Relaxed point defects in SiN3Ga3C (P3m1)

Each is one defect in a periodic cell, named by the atoms that it adds and removes. Nearby atoms may have rearranged, and its site needn't be the most stable one. Unless it was free, the lattice is the bulk crystal's, which may come from another functional.

Si in place of one N atom (C12Ga36N35Si13, charge +2, atomic moments summing to 0.6 μB), loosely relaxed in r2SCAN+rVV10:
96
Lattice="0 0 10.2995 9.4241 5.441 0 0 10.882 0" pbc="T T T"
Si 1.586 2.711 0.011
Si -0.001 5.411 0.019
Si 6.222 5.463 0.048
Si 1.578 8.143 0.007
Si 7.841 8.15 0.009
Si 4.709 8.169 0
Si 3.194 10.901 0.037
Si 7.841 13.57 0.021
Si 9.423 16.321 0.043
N 1.573 2.704 1.812
N 0 5.418 1.814
N 3.126 5.434 1.801
N 6.223 5.467 1.819
N 1.571 8.13 1.796
N 7.855 8.142 1.812
N 4.705 8.162 1.804
N 3.195 10.905 1.811
N 6.298 10.866 1.797
N 4.721 13.606 1.802
N 7.849 13.559 1.805
N 9.421 16.306 1.828
Ga 7.798 4.518 2.399
Ga 1.62 9.964 2.403
Ga 0.002 1.801 2.501
Ga 3.152 1.82 2.508
Ga 1.569 4.518 2.501
Ga 4.687 4.53 2.513
Ga 0.004 7.233 2.484
Ga 3.147 7.241 2.493
Ga 6.274 7.263 2.515
Ga 4.732 9.968 2.507
Ga 7.857 9.955 2.504
Ga 6.269 12.67 2.49
N 7.748 4.5 4.28
N 1.67 9.953 4.286
N 0.006 1.748 4.431
N 1.562 4.505 4.417
N 4.686 4.527 4.426
N 0.003 7.233 4.405
N 3.153 7.234 4.417
N 6.282 7.249 4.429
N 7.867 9.937 4.423
N 4.734 9.962 4.418
N 3.148 12.694 4.419
N 6.256 12.657 4.409
Ga 0 10.757 4.865
Ga 1.593 8.169 4.99
Ga 7.818 13.584 4.972
Ga 1.571 2.69 5.096
Ga 4.709 2.719 5.097
Ga 0.002 5.417 5.09
Ga 3.12 5.426 5.098
Ga 6.266 5.43 5.075
Ga 7.869 8.118 5.104
Ga 4.717 8.158 5.095
Ga 3.164 10.879 5.072
Ga 6.301 10.851 5.099
Si 9.364 14.961 6.786
N 1.603 2.708 7.018
N 4.763 2.767 7.017
N 0.008 5.398 7.011
N 3.079 5.506 7.018
N 6.2 5.485 7.009
N 7.899 8.073 7.031
N 4.683 8.196 7.016
N 1.385 8.356 6.987
N 3.256 10.942 6.999
N 6.352 10.888 7.02
N 7.973 13.66 6.962
Ga 3.206 1.864 7.729
Ga 1.568 4.519 7.745
Ga 4.643 4.574 7.733
Ga 3.129 7.308 7.741
Ga 6.252 7.287 7.735
Ga 7.88 9.922 7.74
Ga 4.775 9.998 7.735
Ga 6.298 12.701 7.728
Ga 0.075 1.815 7.794
Ga 9.413 12.547 7.81
Ga 1.781 10.265 7.948
Ga 7.57 4.657 7.984
C 3.131 7.258 9.748
C 6.288 12.689 9.746
C 0.001 1.794 9.794
C 1.564 4.519 9.763
C 4.694 4.537 9.754
C 6.271 7.254 9.758
C 4.725 9.974 9.754
C 7.861 9.955 9.76
C 3.153 12.696 9.755
C 9.422 12.68 9.777
C 7.805 4.529 9.896
C 1.603 9.98 9.869
Si 4.716 2.726 10.298
Si 3.127 5.434 10.297
Si 6.295 10.867 10.293

Si in place of one N atom (C12Ga36N35Si13, charge +4, atomic moments summing to 0.6 μB), loosely relaxed in r2SCAN+rVV10:
96
Lattice="0 0 10.2995 9.4241 5.441 0 0 10.882 0" pbc="T T T"
Si 0.001 0.012 0.031
Si 1.595 2.722 0.014
Si 4.714 2.733 0.004
Si 0.001 5.405 0.032
Si 3.132 5.431 -0.001
Si 6.228 5.473 0.046
Si 1.58 8.133 0.032
Si 4.712 8.174 0.003
Si 7.83 8.162 0.014
Si 3.197 10.914 0.046
Si 6.293 10.872 -0.001
Si 7.846 13.574 0.032
N 1.573 2.712 1.809
N 4.715 2.725 1.802
N 0.001 5.421 1.82
N 3.134 5.434 1.797
N 6.247 5.459 1.82
N 1.576 8.139 1.816
N 4.71 8.166 1.8
N 7.853 8.153 1.808
N 0 10.878 1.819
N 3.179 10.9 1.82
N 6.292 10.875 1.797
N 7.849 13.58 1.816
Ga 7.817 4.53 2.421
Ga 1.608 9.971 2.42
Ga 0.001 1.824 2.486
Ga 3.148 1.825 2.507
Ga 1.574 4.525 2.501
Ga 4.694 4.529 2.505
Ga 0 7.232 2.481
Ga 3.164 7.236 2.482
Ga 6.277 7.266 2.506
Ga 4.731 9.969 2.505
Ga 7.851 9.966 2.5
Ga 6.261 12.676 2.483
N 7.785 4.515 4.337
N 1.637 9.956 4.335
N 0 1.783 4.429
N 3.139 1.813 4.422
N 1.565 4.517 4.419
N 4.701 4.524 4.42
N 0 7.239 4.411
N 3.175 7.225 4.406
N 6.284 7.254 4.42
N 4.722 9.965 4.42
N 7.86 9.956 4.418
N 6.248 12.665 4.409
Ga 0 10.826 4.828
Ga 1.621 8.129 4.939
Ga 7.804 13.568 4.94
Ga 1.574 2.707 5.089
Ga 4.7 2.721 5.093
Ga 0 5.415 5.086
Ga 3.133 5.418 5.086
Ga 6.257 5.447 5.068
Ga 7.851 8.147 5.089
Ga 4.724 8.163 5.091
Ga 3.166 10.887 5.068
Ga 6.292 10.856 5.087
Si 0 9.34 6.725
N 1.577 2.69 7.016
N 4.742 2.75 7.016
N -0.001 5.397 7.01
N 3.098 5.472 7.009
N 6.229 5.484 7
N 7.847 8.127 7.015
N 4.682 8.192 7.013
N 1.419 8.29 6.974
N 3.193 10.923 7.002
N 6.327 10.904 7.009
N 8.009 13.728 6.973
Ga 3.174 1.848 7.744
Ga 1.574 4.522 7.746
Ga 4.651 4.551 7.736
Ga 6.247 7.29 7.742
Ga 4.774 9.992 7.735
Ga 7.849 9.96 7.746
Ga -0.001 2.022 7.825
Ga 3.186 7.239 7.75
Ga 6.237 12.675 7.751
Ga 0 7.057 7.863
Ga 7.518 4.593 7.978
Ga 1.906 10.032 7.979
C 0 1.804 9.778
C 1.566 4.524 9.76
C 4.705 4.54 9.753
C 0 7.24 9.802
C 3.131 7.259 9.75
C 6.271 7.258 9.756
C 4.719 9.981 9.752
C 7.858 9.965 9.76
C 3.153 12.7 9.759
C 6.293 12.7 9.751
C 7.832 4.536 9.861
C 1.591 9.977 9.862

Si in place of one N atom (C12Ga36N35Si13, charge -2, atomic moments summing to 0.6 μB), loosely relaxed in r2SCAN+rVV10:
96
Lattice="0 0 10.2995 9.4241 5.441 0 0 10.882 0" pbc="T T T"
Si 6.276 5.443 -0.001
Si 4.711 8.155 0
Si 3.146 10.873 0.011
Si 6.287 10.882 0.011
Si 4.722 13.599 0.015
N 1.669 2.742 1.676
N 9.379 10.923 1.746
N 6.275 5.445 1.804
N 3.164 5.465 1.765
N 1.569 8.148 1.78
N 4.704 8.16 1.803
N 7.815 8.16 1.751
N 0.005 10.86 1.762
N 3.141 10.874 1.808
N 6.289 10.885 1.811
N 4.731 13.611 1.811
N 7.852 13.624 1.8
Ga 1.549 4.569 2.334
Ga 0.026 1.821 2.535
Ga 3.135 1.823 2.518
Ga 4.706 4.538 2.496
Ga 7.864 4.565 2.508
Ga 3.136 7.26 2.501
Ga 6.294 7.266 2.502
Ga 7.879 9.935 2.545
Ga 1.56 9.969 2.491
Ga 4.718 9.977 2.5
Ga 6.294 12.701 2.51
Ga 9.414 12.707 2.489
Si 0.509 3.218 4.277
N 1.445 4.792 4.256
N 4.677 4.561 4.413
N 7.849 4.591 4.418
N 3.138 7.254 4.414
N 6.266 7.273 4.418
N 1.559 9.915 4.383
N 4.708 9.93 4.411
N 7.687 10.128 4.448
N 3.368 12.578 4.405
N 6.306 12.777 4.419
N 9.381 12.782 4.4
Ga 0.025 0.224 5.043
Ga 4.745 2.76 5.114
Ga 3.075 5.427 5.076
Ga 6.279 5.472 5.095
Ga 4.713 8.142 5.105
Ga 1.555 8.156 5.091
Ga 3.14 10.776 5.09
Ga 6.169 10.977 5.122
Ga 9.276 11.019 5.112
Ga 7.852 13.694 5.109
Ga 7.87 8.174 5.154
Ga 1.728 1.977 5.473
N 3.12 5.435 6.999
N 6.254 5.438 7.017
N 1.561 8.156 7.012
N 4.698 8.152 7.024
N 3.157 10.845 7.032
N 6.244 10.905 7.042
N 9.403 10.893 7.018
N 4.728 13.61 7.034
N 7.843 13.605 7.026
N 7.804 8.168 7.094
N 9.379 16.294 7.057
N 1.645 2.667 7.258
Ga 1.556 4.526 7.7
Ga 4.691 4.535 7.721
Ga 7.826 4.536 7.733
Ga 6.256 7.242 7.742
Ga 3.126 7.251 7.709
Ga 1.544 9.98 7.711
Ga 7.821 9.983 7.719
Ga 6.288 12.707 7.747
Ga 9.414 12.711 7.724
Ga 9.39 7.232 7.751
Ga 4.713 9.951 7.752
Ga 3.234 12.641 7.805
C 1.562 4.558 9.733
C 3.14 7.259 9.736
C 1.574 9.975 9.749
C 7.84 9.981 9.738
C 9.416 12.71 9.739
C 4.707 4.529 9.75
C 7.837 4.538 9.76
C 6.265 7.244 9.755
C 9.416 7.252 9.761
C 4.716 9.965 9.777
C 3.19 12.666 9.775
C 6.289 12.699 9.771
Si 1.597 2.714 10.223
Si 3.143 5.45 10.266
Si 9.421 5.444 10.283
Si 1.569 8.162 10.278
Si 7.845 8.16 10.281
Si 9.401 10.894 10.26
Si 7.852 13.616 10.298

Si in place of one Ga atom (C12Ga35N36Si13, charge +1), relaxed in r2SCAN+rVV10:
96
Lattice="0 0 10.2995 9.4241 5.441 0 0 10.882 0" pbc="T T T"
Si 4.715 2.722 0
Si 0.001 5.439 0
N 0.001 0.001 1.791
N 1.561 2.713 1.813
N 4.713 2.72 1.811
N 0.001 5.442 1.811
N 3.143 5.442 1.812
N 6.297 5.436 1.813
N 1.57 8.177 1.812
N 4.714 8.162 1.809
N 7.867 8.153 1.812
N 3.129 10.877 1.813
N 6.285 10.882 1.812
N 7.856 13.618 1.813
Ga 0.001 1.797 2.499
Ga 3.143 1.815 2.493
Ga 1.57 4.532 2.495
Ga 4.716 4.535 2.495
Ga 7.869 4.544 2.5
Ga 0.001 7.254 2.492
Ga 3.14 7.258 2.493
Ga 6.282 7.256 2.491
Ga 1.556 9.985 2.499
Ga 4.71 9.976 2.494
Ga 7.856 9.972 2.495
Ga 6.285 12.698 2.495
N 3.145 1.816 4.413
N 1.564 4.513 4.417
N 4.736 4.54 4.418
N 0 7.252 4.413
N 3.123 7.272 4.416
N 6.28 7.257 4.412
N 4.689 9.982 4.417
N 7.86 9.952 4.417
N 6.298 12.714 4.418
N 0.002 1.664 4.465
N 7.986 4.61 4.467
N 1.439 10.052 4.466
Si 0.001 0.002 5.093
Ga 1.582 2.708 5.117
Ga 4.717 2.724 5.114
Ga 0 5.435 5.112
Ga 3.143 5.442 5.108
Ga 6.291 5.458 5.117
Ga 7.844 8.147 5.116
Ga 1.554 8.161 5.116
Ga 4.706 8.165 5.11
Ga 3.135 10.898 5.117
Ga 6.283 10.882 5.108
Ga 7.871 13.601 5.117
N 0.001 0.001 6.851
N 1.573 2.718 7.025
N 4.713 2.721 7.03
N 0.001 5.442 7.028
N 3.143 5.442 7.025
N 6.286 5.444 7.025
N 1.568 8.163 7.025
N 4.714 8.162 7.026
N 7.853 8.16 7.024
N 3.14 10.885 7.025
N 6.284 10.882 7.025
N 7.858 13.603 7.025
Ga 0 1.819 7.707
Ga 3.145 1.816 7.739
Ga 1.571 4.537 7.734
Ga 4.711 4.534 7.734
Ga 7.849 4.532 7.708
Ga 0 7.251 7.739
Ga 3.144 7.255 7.733
Ga 6.279 7.258 7.737
Ga 1.575 9.973 7.708
Ga 4.714 9.974 7.733
Ga 7.854 9.977 7.734
Ga 6.281 12.696 7.735
C 0 1.804 9.738
C 7.862 4.54 9.739
C 1.563 9.981 9.739
C 3.143 1.815 9.769
C 1.571 4.532 9.766
C 4.714 4.535 9.767
C 0.001 7.253 9.768
C 3.139 7.256 9.764
C 6.281 7.256 9.767
C 4.711 9.976 9.765
C 7.854 9.973 9.766
C 6.286 12.698 9.767
Si 0.001 0 10.28
Si 1.569 2.717 10.291
Si 3.142 5.442 10.297
Si 6.287 5.443 10.291
Si 1.57 8.165 10.29
Si 4.711 8.163 10.297
Si 7.857 8.158 10.29
Si 3.14 10.882 10.291
Si 6.284 10.883 10.297
Si 7.858 13.607 10.291

N in place of one C atom (C22Ga69N70Si23, charge +1), relaxed in r2SCAN+rVV10:
184
Lattice="1.5707 8.1615 10.2995 10.9947 8.1615 0 -9.4241 10.882 0" pbc="T T T"
Si -1.571 2.72 0.001
Si 1.573 2.72 0.001
Si -3.141 5.443 -0.001
Si -0.001 5.441 -0.001
Si 3.139 5.442 -0.001
Si 6.282 5.436 -0.001
Si -4.709 8.16 0
Si -1.565 8.165 0
Si 1.566 8.166 0
Si 4.71 8.16 0
Si 7.852 8.161 0
Si -9.422 10.882 0.001
Si -6.281 10.881 0
Si -3.147 10.879 0.004
Si -0.001 10.868 0.008
Si 3.147 10.879 0.003
Si 6.284 10.883 0
Si -4.708 13.604 -0.001
Si -1.585 13.611 0.009
Si 1.585 13.611 0.009
Si 4.708 13.605 0
Si 0 16.331 0.004
Si 3.142 16.318 -0.001
N 1.575 2.721 1.813
N -3.141 5.444 1.809
N 0.002 5.444 1.811
N 3.142 5.443 1.81
N -4.712 8.16 1.809
N -1.567 8.168 1.808
N 1.569 8.169 1.807
N 4.712 8.161 1.809
N 7.853 8.163 1.811
N -6.282 10.88 1.811
N -3.141 10.881 1.809
N 0 10.903 1.793
N 3.142 10.882 1.808
N 6.283 10.884 1.81
N 9.427 10.882 1.813
N -4.706 13.602 1.808
N -1.553 13.594 1.793
N 1.554 13.594 1.793
N 4.705 13.603 1.807
N -3.137 16.319 1.808
N 0 16.325 1.81
N 3.139 16.318 1.808
N 1.572 19.044 1.813
Ga -1.57 4.535 2.504
Ga 1.572 4.535 2.504
Ga -3.139 7.256 2.503
Ga 0.002 7.254 2.505
Ga 3.14 7.256 2.504
Ga 6.283 7.256 2.501
Ga -4.713 9.971 2.505
Ga -1.574 9.975 2.505
Ga 1.575 9.977 2.504
Ga 4.716 9.974 2.504
Ga 7.854 9.978 2.503
Ga 10.998 9.976 2.505
Ga -6.28 12.694 2.504
Ga -3.143 12.692 2.504
Ga 0.001 12.696 2.531
Ga 3.142 12.692 2.503
Ga 6.282 12.699 2.5
Ga -4.713 15.417 2.504
Ga -1.57 15.42 2.504
Ga 1.569 15.421 2.503
Ga 4.713 15.416 2.505
Ga 0 18.143 2.506
Ga 3.141 18.135 2.504
N 1.571 4.531 4.426
N 0.001 7.255 4.422
N 3.139 7.256 4.422
N -4.71 9.974 4.422
N -1.568 9.977 4.419
N 1.567 9.978 4.418
N 4.71 9.976 4.421
N 7.855 9.976 4.425
N -6.282 12.694 4.426
N -3.139 12.696 4.418
N -0.001 12.696 4.431
N 3.138 12.697 4.417
N 6.282 12.696 4.419
N 9.425 12.693 4.426
N -4.713 15.416 4.422
N -1.571 15.413 4.418
N 1.571 15.412 4.418
N 4.714 15.415 4.422
N 7.856 15.416 4.421
N -3.143 18.136 4.42
N 0.001 18.135 4.426
N 3.141 18.133 4.425
N 1.572 20.855 4.431
Ga 0.001 5.444 5.112
Ga -1.569 8.161 5.114
Ga 1.569 8.163 5.114
Ga 4.71 8.163 5.113
Ga -3.14 10.881 5.114
Ga 0 10.879 5.121
Ga 3.139 10.883 5.113
Ga 6.28 10.884 5.111
Ga 9.423 10.882 5.11
Ga -4.71 13.604 5.112
Ga -1.575 13.604 5.12
Ga 1.574 13.603 5.121
Ga 4.712 13.601 5.112
Ga 7.853 13.603 5.111
Ga -6.283 16.326 5.113
Ga -3.143 16.324 5.112
Ga 0 16.32 5.111
Ga 3.144 16.317 5.111
Ga 6.286 16.321 5.114
Ga -1.574 19.042 5.11
Ga 1.572 19.039 5.111
Ga 4.716 19.04 5.111
Ga 3.144 21.764 5.11
N 1.572 8.164 7.031
N -3.139 10.883 7.03
N 0.001 10.882 7.034
N 3.141 10.884 7.03
N 6.283 10.884 7.03
N -4.711 13.603 7.031
N -1.571 13.604 7.034
N 1.569 13.603 7.034
N 4.71 13.604 7.029
N 7.853 13.602 7.031
N 10.996 13.606 7.031
N -6.282 16.322 7.033
N -3.141 16.322 7.03
N 0 16.324 7.029
N 3.139 16.323 7.03
N 6.283 16.322 7.031
N 9.425 16.324 7.031
N -4.712 19.044 7.031
N -1.574 19.044 7.03
N 1.57 19.045 7.049
N 4.715 19.042 7.031
N 0.003 21.765 7.049
N 3.142 21.764 7.049
Ga -1.569 9.975 7.739
Ga 1.572 9.976 7.739
Ga 4.709 9.976 7.735
Ga -3.138 12.694 7.738
Ga -0.001 12.695 7.74
Ga 3.141 12.696 7.737
Ga 6.278 12.698 7.734
Ga 9.424 12.711 7.729
Ga -4.71 15.417 7.736
Ga -1.572 15.416 7.736
Ga 1.569 15.414 7.736
Ga 4.713 15.416 7.734
Ga 7.854 15.418 7.736
Ga 10.996 15.423 7.737
Ga -6.283 18.14 7.736
Ga -3.147 18.135 7.735
Ga -0.013 18.131 7.728
Ga 3.152 18.129 7.729
Ga 6.29 18.133 7.736
Ga -1.582 20.854 7.728
Ga 1.572 20.858 7.667
Ga 4.725 20.851 7.729
Ga 3.142 23.591 7.73
C 1.572 9.974 9.77
C -0.001 12.696 9.769
C 3.141 12.696 9.768
C 6.285 12.695 9.766
C -4.713 15.415 9.767
C -1.566 15.422 9.767
C 1.571 15.421 9.766
C 4.707 15.422 9.766
C 7.854 15.41 9.768
C 10.995 15.416 9.769
C -6.283 18.13 9.769
C -3.139 18.136 9.767
C 6.282 18.137 9.767
C 9.423 18.135 9.769
C 0.007 18.16 9.76
C 3.134 18.161 9.761
C -4.705 20.856 9.767
C -1.546 20.851 9.761
N 1.571 20.858 9.787
C 4.689 20.851 9.761
C 7.846 20.859 9.767
C 0.017 23.561 9.762
C 3.125 23.561 9.763
